Relaxed structures from a DFT study of C2 adsorbed on Ru(10-15) precovered with 14.8 O per nm²

They can include metastable forms and reference structures, such as a clean host or a free molecule. Learned potentials proposed many of the starting structures, and made any amorphous part.

A slab (C2O20Ru80), relaxed in rev-vdW-DF2 with the first 40 atoms held:
102
Lattice="12.5651 0 0 -1.1695 10.7792 0 0 0 22.5" pbc="T T F"
Ru 6.883 0.747 6
Ru 6.591 3.442 6
Ru 6.299 6.136 6
Ru 6.006 8.831 6
Ru 0.308 0.034 6.134
Ru 0.016 2.728 6.134
Ru -0.276 5.423 6.134
Ru -0.569 8.118 6.134
Ru 4.544 1.856 6.804
Ru 4.252 4.551 6.804
Ru 3.96 7.246 6.804
Ru 3.667 9.941 6.804
Ru 10.535 1.143 6.937
Ru 10.242 3.838 6.937
Ru 9.95 6.533 6.937
Ru 9.657 9.227 6.937
Ru 2.498 0.271 7.607
Ru 2.205 2.966 7.607
Ru 1.913 5.661 7.607
Ru 1.621 8.355 7.607
Ru 8.196 2.252 7.741
Ru 7.903 4.947 7.741
Ru 7.611 7.642 7.741
Ru 7.318 10.337 7.741
Ru 0.159 1.381 8.411
Ru -0.134 4.075 8.411
Ru -0.426 6.77 8.411
Ru -0.718 9.465 8.411
Ru 6.149 0.667 8.544
Ru 5.857 3.362 8.544
Ru 5.564 6.057 8.544
Ru 5.272 8.752 8.544
Ru 10.385 2.49 9.214
Ru 10.092 5.185 9.214
Ru 9.8 7.88 9.214
Ru 9.508 10.574 9.214
Ru 3.81 1.777 9.348
Ru 3.518 4.471 9.348
Ru 3.225 7.166 9.348
Ru 2.933 9.861 9.348
Ru 8.37 0.908 10.008
Ru 8.043 3.587 9.996
Ru 7.757 6.313 10.006
Ru 7.469 8.995 10.006
Ru 1.754 0.188 10.114
Ru 1.456 2.892 10.133
Ru 1.145 5.569 10.143
Ru 0.856 8.272 10.122
Ru 5.984 2.022 10.79
Ru 5.707 4.707 10.775
Ru 5.402 7.39 10.806
Ru 5.068 10.091 10.791
Ru 11.983 1.308 10.948
Ru 11.691 4.01 10.932
Ru 11.165 9.376 10.939
Ru 11.389 6.682 11.005
Ru 4.03 0.322 11.599
Ru 3.785 3.208 11.572
Ru 3.506 5.746 11.565
Ru 3.121 8.625 11.58
Ru 9.347 5.095 11.74
Ru 9.641 2.351 11.754
Ru 9.068 7.843 11.755
Ru 8.764 10.568 11.785
Ru 7.542 0.85 12.536
Ru 1.446 1.522 12.531
Ru 0.803 9.637 12.518
Ru 7.233 3.517 12.625
Ru 1.126 4.178 12.616
Ru 0.833 6.89 12.572
Ru 6.643 8.903 12.58
Ru 6.981 6.211 12.709
O 3.42 1.726 12.894
O 2.804 7.117 12.86
O 3.087 4.419 13.044
O 9.129 3.674 13.105
O 8.515 9.172 13.136
C 8.834 6.432 13.226
Ru 11.037 10.72 13.251
O 10.354 1.098 13.428
Ru 11.829 2.473 13.352
Ru 11.52 5.432 13.423
Ru 11.306 8.075 13.362
Ru 5.28 1.911 13.613
Ru 4.648 7.353 13.605
Ru 4.266 10.007 13.62
Ru 4.968 4.628 13.697
C 10.03 6.626 13.818
O 6.165 10.261 13.947
O 1.515 0.124 13.969
O 7.206 2.101 14.033
O 1.075 2.797 14.042
O 0.654 8.302 13.982
O 6.871 4.805 14.11
O 0.812 5.535 14.062
O 6.524 7.6 14.085
O 11.155 3.865 14.44
O 10.605 9.422 14.558
O 3.875 8.636 14.834
O 4.859 0.515 14.871
O 4.793 3.2 14.941
O 4.468 5.985 14.933

A slab (C2O20Ru80), relaxed in rev-vdW-DF2 with the first 40 atoms held:
102
Lattice="12.5651 0 0 -1.1695 10.7792 0 0 0 22.5" pbc="T T F"
Ru 6.883 0.747 6
Ru 6.591 3.442 6
Ru 6.299 6.136 6
Ru 6.006 8.831 6
Ru 0.308 0.034 6.134
Ru 0.016 2.728 6.134
Ru -0.276 5.423 6.134
Ru -0.569 8.118 6.134
Ru 4.544 1.856 6.804
Ru 4.252 4.551 6.804
Ru 3.96 7.246 6.804
Ru 3.667 9.941 6.804
Ru 10.535 1.143 6.937
Ru 10.242 3.838 6.937
Ru 9.95 6.533 6.937
Ru 9.657 9.227 6.937
Ru 2.498 0.271 7.607
Ru 2.205 2.966 7.607
Ru 1.913 5.661 7.607
Ru 1.621 8.355 7.607
Ru 8.196 2.252 7.741
Ru 7.903 4.947 7.741
Ru 7.611 7.642 7.741
Ru 7.318 10.337 7.741
Ru 0.159 1.381 8.411
Ru -0.134 4.075 8.411
Ru -0.426 6.77 8.411
Ru -0.718 9.465 8.411
Ru 6.149 0.667 8.544
Ru 5.857 3.362 8.544
Ru 5.564 6.057 8.544
Ru 5.272 8.752 8.544
Ru 10.385 2.49 9.214
Ru 10.092 5.185 9.214
Ru 9.8 7.88 9.214
Ru 9.508 10.574 9.214
Ru 3.81 1.777 9.348
Ru 3.518 4.471 9.348
Ru 3.225 7.166 9.348
Ru 2.933 9.861 9.348
Ru 8.363 0.917 10.016
Ru 8.052 3.591 10.002
Ru 7.766 6.292 10.004
Ru 7.458 8.977 9.999
Ru 1.75 0.182 10.128
Ru 1.46 2.889 10.113
Ru 1.149 5.579 10.121
Ru 0.852 8.282 10.14
Ru 5.978 2.001 10.791
Ru 5.653 4.707 10.806
Ru 5.393 7.41 10.803
Ru 5.118 10.105 10.767
Ru 11.987 1.295 10.947
Ru 11.745 4.018 10.938
Ru 11.115 9.375 10.934
Ru 11.393 6.695 10.999
Ru 4.084 0.363 11.574
Ru 3.712 3.23 11.584
Ru 3.437 5.714 11.582
Ru 3.19 8.614 11.575
Ru 9.362 5.066 11.747
Ru 9.059 7.803 11.745
Ru 9.664 2.337 11.792
Ru 8.756 10.546 11.753
Ru 1.453 1.527 12.53
Ru 1.398 4.231 12.523
Ru 7.566 0.812 12.573
Ru 7.234 3.481 12.581
Ru 0.836 6.924 12.568
Ru 6.648 8.919 12.618
Ru 0.556 9.634 12.614
Ru 6.971 6.216 12.66
O 3.426 1.737 12.894
O 2.808 7.117 12.868
O 9.119 3.665 13.133
O 8.537 9.145 13.106
O 2.532 9.827 13.066
C 8.819 6.381 13.229
Ru 12.095 0.122 13.344
Ru 11.914 2.677 13.251
O 10.356 1.145 13.426
Ru 11.604 5.322 13.35
Ru 11.256 7.95 13.408
Ru 5.278 1.951 13.633
Ru 4.81 4.602 13.619
Ru 4.653 7.309 13.605
Ru 4.421 10.038 13.711
C 10.041 6.474 13.79
O 1.367 0.195 14.037
O 7.194 2.126 14.026
O 1.219 2.898 13.973
O 6.699 4.777 14.005
O 0.951 5.507 13.981
O 6.35 10.268 14.047
O 6.535 7.539 14.075
O 0.528 8.243 14.058
O 10.561 9.399 14.432
O 11.207 3.86 14.549
O 4.506 3.222 14.86
O 4.227 5.899 14.852
O 4.192 8.605 14.936
O 5.105 0.595 14.971

A slab (C2O20Ru80), relaxed in rev-vdW-DF2 with the first 40 atoms held:
102
Lattice="12.5651 0 0 -1.1695 10.7792 0 0 0 22.5" pbc="T T F"
Ru 6.883 0.747 6
Ru 6.591 3.442 6
Ru 6.299 6.136 6
Ru 6.006 8.831 6
Ru 0.308 0.034 6.134
Ru 0.016 2.728 6.134
Ru -0.276 5.423 6.134
Ru -0.569 8.118 6.134
Ru 4.544 1.856 6.804
Ru 4.252 4.551 6.804
Ru 3.96 7.246 6.804
Ru 3.667 9.941 6.804
Ru 10.535 1.143 6.937
Ru 10.242 3.838 6.937
Ru 9.95 6.533 6.937
Ru 9.657 9.227 6.937
Ru 2.498 0.271 7.607
Ru 2.205 2.966 7.607
Ru 1.913 5.661 7.607
Ru 1.621 8.355 7.607
Ru 8.196 2.252 7.741
Ru 7.903 4.947 7.741
Ru 7.611 7.642 7.741
Ru 7.318 10.337 7.741
Ru 0.159 1.381 8.411
Ru -0.134 4.075 8.411
Ru -0.426 6.77 8.411
Ru -0.718 9.465 8.411
Ru 6.149 0.667 8.544
Ru 5.857 3.362 8.544
Ru 5.564 6.057 8.544
Ru 5.272 8.752 8.544
Ru 10.385 2.49 9.214
Ru 10.092 5.185 9.214
Ru 9.8 7.88 9.214
Ru 9.508 10.574 9.214
Ru 3.81 1.777 9.348
Ru 3.518 4.471 9.348
Ru 3.225 7.166 9.348
Ru 2.933 9.861 9.348
Ru 8.377 0.904 10.024
Ru 8.04 3.588 9.978
Ru 7.754 6.302 10.001
Ru 7.458 8.986 10
Ru 1.756 0.188 10.1
Ru 1.459 2.873 10.125
Ru 1.153 5.573 10.134
Ru 0.862 8.292 10.134
Ru 5.974 2.004 10.788
Ru 5.704 4.702 10.784
Ru 5.383 7.407 10.807
Ru 5.117 10.105 10.782
Ru 11.955 1.295 10.939
Ru 11.127 9.377 10.937
Ru 11.706 4.023 10.964
Ru 11.401 6.674 10.981
Ru 4.058 0.376 11.595
Ru 3.775 3.184 11.603
Ru 3.498 5.749 11.585
Ru 3.176 8.622 11.617
Ru 9.648 2.365 11.725
Ru 9.352 5.079 11.739
Ru 9.071 7.817 11.738
Ru 8.803 10.559 11.735
Ru 1.425 1.545 12.462
Ru 0.637 9.603 12.467
Ru 7.632 0.824 12.567
Ru 7.263 3.502 12.598
Ru 1.153 4.179 12.641
Ru 0.867 6.88 12.568
Ru 6.685 8.931 12.613
Ru 6.994 6.21 12.686
O 2.85 7.118 12.926
O 3.402 1.711 12.964
O 9.152 3.65 13.126
O 3.115 4.414 13.065
O 8.573 9.185 13.115
O 2.543 9.875 13.116
C 8.835 6.413 13.22
Ru 11.827 2.528 13.263
Ru 11.331 8.064 13.313
Ru 10.946 10.77 13.289
Ru 11.542 5.421 13.383
Ru 5.306 1.927 13.647
Ru 4.998 4.623 13.705
Ru 4.703 7.339 13.662
Ru 4.461 10.048 13.706
C 10.028 6.609 13.798
O 7.237 2.111 14.011
O 1.135 2.72 14.04
O 0.596 8.334 13.998
O 6.391 10.281 14.037
O 6.901 4.795 14.086
O 0.825 5.535 14.072
O 6.598 7.577 14.077
O 11.131 3.917 14.443
O 11.358 1.173 14.557
O 10.741 9.392 14.574
O 5.145 0.579 14.99
O 4.816 3.221 14.97
O 4.519 5.959 14.971
O 4.251 8.645 14.975

A slab (C2O20Ru80), relaxed in rev-vdW-DF2 with the first 40 atoms held:
102
Lattice="12.5651 0 0 -1.1695 10.7792 0 0 0 22.5" pbc="T T F"
Ru 6.883 0.747 6
Ru 6.591 3.442 6
Ru 6.299 6.136 6
Ru 6.006 8.831 6
Ru 0.308 0.034 6.134
Ru 0.016 2.728 6.134
Ru -0.276 5.423 6.134
Ru -0.569 8.118 6.134
Ru 4.544 1.856 6.804
Ru 4.252 4.551 6.804
Ru 3.96 7.246 6.804
Ru 3.667 9.941 6.804
Ru 10.535 1.143 6.937
Ru 10.242 3.838 6.937
Ru 9.95 6.533 6.937
Ru 9.657 9.227 6.937
Ru 2.498 0.271 7.607
Ru 2.205 2.966 7.607
Ru 1.913 5.661 7.607
Ru 1.621 8.355 7.607
Ru 8.196 2.252 7.741
Ru 7.903 4.947 7.741
Ru 7.611 7.642 7.741
Ru 7.318 10.337 7.741
Ru 0.159 1.381 8.411
Ru -0.134 4.075 8.411
Ru -0.426 6.77 8.411
Ru -0.718 9.465 8.411
Ru 6.149 0.667 8.544
Ru 5.857 3.362 8.544
Ru 5.564 6.057 8.544
Ru 5.272 8.752 8.544
Ru 10.385 2.49 9.214
Ru 10.092 5.185 9.214
Ru 9.8 7.88 9.214
Ru 9.508 10.574 9.214
Ru 3.81 1.777 9.348
Ru 3.518 4.471 9.348
Ru 3.225 7.166 9.348
Ru 2.933 9.861 9.348
Ru 8.35 0.908 9.988
Ru 8.044 3.581 10.006
Ru 7.754 6.292 9.994
Ru 7.464 8.984 10.011
Ru 1.752 0.188 10.114
Ru 1.456 2.888 10.118
Ru 1.149 5.581 10.123
Ru 0.849 8.28 10.125
Ru 5.964 2.022 10.794
Ru 5.702 4.689 10.787
Ru 5.374 7.428 10.794
Ru 5.111 10.075 10.776
Ru 12.002 1.301 10.927
Ru 11.714 4.024 10.939
Ru 11.404 6.699 10.993
Ru 11.083 9.368 10.961
Ru 4.056 0.364 11.598
Ru 3.756 3.203 11.601
Ru 3.499 5.769 11.593
Ru 3.155 8.609 11.611
Ru 9.358 5.067 11.73
Ru 9.041 7.843 11.678
Ru 8.722 10.498 11.697
Ru 9.664 2.34 11.786
Ru 7.595 0.799 12.536
Ru 1.44 1.514 12.564
Ru 7.266 3.509 12.612
Ru 1.228 4.184 12.613
Ru 6.996 6.229 12.65
Ru 0.85 6.922 12.595
Ru 6.774 8.931 12.575
Ru 0.612 9.636 12.604
O 3.446 1.732 12.959
O 2.859 7.127 12.951
O 9.149 3.672 13.134
O 3.156 4.446 13.087
O 2.605 9.839 13.119
Ru 11.874 2.675 13.21
C 8.839 6.47 13.17
Ru 12.023 0.098 13.304
O 10.192 0.9 13.342
Ru 11.552 5.372 13.351
Ru 11.215 7.996 13.379
Ru 5.324 1.919 13.667
Ru 5.031 4.638 13.726
Ru 4.732 7.352 13.665
Ru 4.523 10.029 13.73
C 10.014 6.521 13.823
O 1.299 0.157 14.03
O 7.256 2.094 14.001
O 0.835 5.54 14.049
O 6.65 7.605 14.046
O 0.495 8.263 14.05
O 6.481 10.254 14.013
O 1.132 2.818 14.051
O 6.935 4.826 14.078
O 10.367 9.39 14.375
O 11.163 3.845 14.499
O 5.202 0.573 15.008
O 4.861 3.225 14.985
O 4.58 5.974 14.99
O 4.299 8.641 15.002

A slab (O20Ru80), relaxed in rev-vdW-DF2 with the first 40 atoms held:
100
Lattice="12.5651 0 0 -1.1695 10.7792 0 0 0 22.5" pbc="T T F"
Ru 6.883 0.747 6
Ru 6.591 3.442 6
Ru 6.299 6.136 6
Ru 6.006 8.831 6
Ru 0.308 0.034 6.134
Ru 0.016 2.728 6.134
Ru -0.276 5.423 6.134
Ru -0.569 8.118 6.134
Ru 4.544 1.856 6.804
Ru 4.252 4.551 6.804
Ru 3.96 7.246 6.804
Ru 3.667 9.941 6.804
Ru 10.535 1.143 6.937
Ru 10.242 3.838 6.937
Ru 9.95 6.533 6.937
Ru 9.657 9.227 6.937
Ru 2.498 0.271 7.607
Ru 2.205 2.966 7.607
Ru 1.913 5.661 7.607
Ru 1.621 8.355 7.607
Ru 8.196 2.252 7.741
Ru 7.903 4.947 7.741
Ru 7.611 7.642 7.741
Ru 7.318 10.337 7.741
Ru 0.159 1.381 8.411
Ru -0.134 4.075 8.411
Ru -0.426 6.77 8.411
Ru -0.718 9.465 8.411
Ru 6.149 0.667 8.544
Ru 5.857 3.362 8.544
Ru 5.564 6.057 8.544
Ru 5.272 8.752 8.544
Ru 10.385 2.49 9.214
Ru 10.092 5.185 9.214
Ru 9.8 7.88 9.214
Ru 9.508 10.574 9.214
Ru 3.81 1.777 9.348
Ru 3.518 4.471 9.348
Ru 3.225 7.166 9.348
Ru 2.933 9.861 9.348
Ru 8.357 0.933 10.025
Ru 8.067 3.594 9.989
Ru 7.794 6.294 10.012
Ru 7.462 8.973 9.978
Ru 1.744 0.181 10.144
Ru 1.452 2.882 10.112
Ru 1.173 5.57 10.118
Ru 0.873 8.287 10.141
Ru 5.983 1.993 10.794
Ru 5.66 4.716 10.799
Ru 5.405 7.39 10.794
Ru 5.118 10.12 10.766
Ru 11.743 4.005 10.93
Ru 11.378 6.685 10.949
Ru 11.106 9.395 10.933
Ru 11.971 1.303 10.959
Ru 4.083 0.364 11.578
Ru 3.7 3.243 11.596
Ru 3.451 5.719 11.602
Ru 3.204 8.607 11.583
Ru 9.059 7.745 11.739
Ru 8.723 10.497 11.709
Ru 9.673 2.33 11.827
Ru 9.361 5.138 11.751
Ru 7.28 3.503 12.544
Ru 1.339 4.303 12.517
Ru 7.029 6.237 12.543
Ru 7.574 0.812 12.562
Ru 1.437 1.478 12.554
Ru 0.828 6.926 12.57
Ru 6.682 8.907 12.581
Ru 0.504 9.571 12.668
O 3.407 1.743 12.891
O 2.837 7.116 12.896
O 9.146 3.75 13.13
O 8.559 9.097 13.098
O 2.494 9.816 13.054
Ru 11.583 5.342 13.229
Ru 11.192 7.942 13.23
Ru 12.047 0.089 13.282
Ru 11.905 2.628 13.312
O 10.416 1.339 13.551
Ru 5.288 1.959 13.603
Ru 4.904 4.616 13.597
Ru 4.721 7.307 13.577
Ru 4.423 10.031 13.669
O 1.202 2.913 13.95
O 6.812 4.851 13.931
O 7.204 2.145 13.999
O 0.945 5.541 13.993
O 6.65 7.507 14.009
O 6.354 10.253 14.018
O 1.304 0.181 14.079
O 0.492 8.178 14.078
O 10.536 9.285 14.349
O 11.238 4.023 14.496
O 4.548 3.247 14.832
O 4.324 5.906 14.839
O 5.097 0.591 14.925
O 4.262 8.602 14.911
